Relaxed structures: P42/nmc HgI2(001) on Pnma Ca2Sn(100)

5 cells of HgI2(001) on 2 of Ca2Sn(100), with [2-10] along [001]; the film is strained by +2.4% and −3.2% in the plane and +0.8% along its normal. The learned potential PET-MAD placed the film on the substrate, for up to three pairs of terminations. DFT then relaxed up to 6 Å on each side of the interface, with the rest of the substrate held and the rest of the film rigid, and the same atoms of each slab alone.

The interface (48 Ca, 20 Hg, 40 I and 24 Sn atoms), relaxed in r2SCAN+rVV10:
132
Lattice="0 9.5314 0 -10.081 0 0 0 0 61.44" pbc="T T F"
Ca -8.821 7.791 6.68
Ca -3.781 7.791 6.68
Ca -8.823 3.996 7.165
Ca -3.782 3.996 7.165
Sn -6.299 5.948 7.813
Sn -1.259 5.948 7.813
Sn -8.821 1.107 8.229
Sn -3.781 1.107 8.229
Ca -6.3 9.007 8.919
Ca -1.259 9.007 8.919
Ca -6.295 3.029 9.806
Ca -1.255 3.029 9.806
Ca -8.816 6.538 10.269
Ca -3.776 6.538 10.269
Ca -8.821 0.686 11.367
Ca -3.781 0.686 11.367
Sn -8.821 3.724 12.078
Sn -3.78 3.724 12.078
Sn -6.301 8.49 12.071
Sn -1.26 8.49 12.071
Ca -6.301 5.442 12.809
Ca -1.26 5.442 12.809
Ca -6.301 1.751 13.872
Ca -1.26 1.751 13.872
Ca -8.821 7.78 14.23
Ca -3.78 7.78 14.23
Ca -8.821 4.089 15.293
Ca -3.78 4.089 15.293
Sn -8.821 1.042 16.031
Sn -3.78 1.042 16.031
Sn -6.301 5.807 16.024
Sn -1.26 5.807 16.024
Ca -6.301 8.855 16.763
Ca -1.26 8.855 16.763
Ca -6.301 3.015 17.826
Ca -1.26 3.015 17.826
Ca -8.821 6.517 18.183
Ca -3.78 6.517 18.183
Ca -8.821 0.676 19.246
Ca -3.78 0.676 19.246
Sn -8.821 3.724 19.985
Sn -3.78 3.724 19.985
Sn -6.301 8.49 19.978
Sn -1.26 8.49 19.978
Ca -6.301 5.442 20.716
Ca -1.26 5.442 20.716
Ca -6.301 1.751 21.779
Ca -1.26 1.751 21.779
Ca -8.821 7.78 22.137
Ca -3.78 7.78 22.137
Ca -8.821 4.089 23.2
Ca -3.78 4.089 23.2
Sn -8.821 1.042 23.938
Sn -3.78 1.042 23.938
Sn -6.301 5.807 23.931
Sn -1.26 5.807 23.931
Ca -6.282 8.881 24.294
Ca -1.273 8.827 24.609
Ca -1.409 2.738 25.797
Ca -6.215 2.94 25.758
Ca -9.057 6.128 26.202
Ca -3.401 6.063 26.363
Sn -6.223 7.271 26.836
Ca -8.433 0.1 27.321
Ca -3.956 0.13 27.273
Sn -8.947 3.253 27.588
Sn -1.136 8.023 27.586
Sn -3.721 3.283 28.001
Ca -6.414 4.881 28.867
Ca -1.206 5.047 29.296
Ca -1.003 1.211 29.467
I -3.675 8.95 30.309
I -7.807 0.514 30.392
Ca -4.705 2.232 30.968
I -0.257 6.876 31.767
I -1.716 3.018 31.898
I -6.598 4.521 31.878
Hg -2.804 6.873 32.815
Hg -7.54 0.376 33.579
I -4.927 1.052 33.892
Hg -5.131 6.758 33.945
Hg -9.81 9.108 34.482
I -8.956 3.107 35.543
I -7.222 6.864 35.621
Hg -1.378 3.765 35.712
I -1.889 8.302 35.811
I -3.881 4.413 35.969
I -2.472 1.765 38.651
I -6.504 3.671 38.651
I -0.456 5.577 38.651
I -4.488 7.484 38.651
I -8.521 9.39 38.651
Hg -0.449 0.81 40.389
Hg -4.482 2.716 40.389
Hg -8.514 4.623 40.389
Hg -2.466 6.529 40.389
Hg -6.498 8.435 40.389
I -5.515 0.822 42.208
I -9.547 2.729 42.208
I -3.499 4.635 42.208
I -7.531 6.541 42.208
I -1.483 8.447 42.208
I -2.473 1.769 44.978
I -6.505 3.675 44.978
I -0.457 5.581 44.978
I -4.489 7.487 44.978
I -8.521 9.394 44.978
Hg -7.519 1.763 46.798
Hg -1.47 3.67 46.798
Hg -5.503 5.576 46.798
Hg -9.535 7.482 46.798
Hg -3.486 9.389 46.798
I -5.491 0.835 48.536
I -9.523 2.741 48.536
I -3.475 4.647 48.536
I -7.507 6.554 48.536
I -1.459 8.46 48.536
I -2.463 1.768 51.222
I -6.495 3.674 51.222
I -0.447 5.581 51.222
I -4.479 7.487 51.222
I -8.511 9.393 51.222
Hg -0.433 0.827 52.953
Hg -4.466 2.733 52.953
Hg -8.498 4.64 52.953
Hg -2.45 6.546 52.953
Hg -6.482 8.452 52.953
I -5.491 0.833 54.767
I -9.524 2.739 54.767
I -3.475 4.645 54.767
I -7.507 6.552 54.767
I -1.459 8.458 54.767

The strained slab of P42/nmc HgI2(001) alone (20 Hg and 40 I atoms), relaxed in r2SCAN+rVV10:
60
Lattice="0 9.5314 0 -10.081 0 0 0 0 35.84" pbc="T T F"
I -2.465 1.798 6.754
I -6.499 3.705 6.755
I -0.449 5.612 6.755
I -4.485 7.518 6.755
I -8.517 9.425 6.752
Hg -7.482 1.782 8.573
Hg -1.434 3.687 8.574
Hg -5.468 5.596 8.575
Hg -9.499 7.5 8.572
Hg -3.451 9.405 8.572
I -5.465 0.844 10.306
I -9.502 2.745 10.308
I -3.449 4.658 10.31
I -7.482 6.568 10.309
I -1.435 8.471 10.305
I -2.449 1.792 12.972
I -6.481 3.698 12.972
I -0.433 5.605 12.972
I -4.465 7.511 12.972
I -8.497 9.417 12.972
Hg -0.426 0.838 14.709
Hg -4.459 2.744 14.709
Hg -8.491 4.65 14.709
Hg -2.442 6.556 14.709
Hg -6.475 8.463 14.709
I -5.492 0.85 16.528
I -9.524 2.756 16.528
I -3.476 4.662 16.528
I -7.508 6.569 16.528
I -1.46 8.475 16.528
I -2.45 1.796 19.298
I -6.482 3.702 19.298
I -0.434 5.609 19.298
I -4.466 7.515 19.298
I -8.498 9.421 19.298
Hg -7.496 1.791 21.119
Hg -1.447 3.697 21.119
Hg -5.48 5.603 21.119
Hg -9.512 7.51 21.119
Hg -3.463 9.416 21.119
I -5.468 0.862 22.856
I -9.5 2.768 22.856
I -3.452 4.675 22.856
I -7.484 6.581 22.856
I -1.436 8.487 22.856
I -2.44 1.795 25.543
I -6.472 3.702 25.543
I -0.423 5.608 25.543
I -4.456 7.514 25.543
I -8.488 9.421 25.543
Hg -0.41 0.855 27.273
Hg -4.443 2.761 27.273
Hg -8.475 4.667 27.273
Hg -2.427 6.573 27.273
Hg -6.459 8.48 27.273
I -5.468 0.86 29.088
I -9.5 2.766 29.088
I -3.452 4.673 29.088
I -7.484 6.579 29.088
I -1.436 8.485 29.088
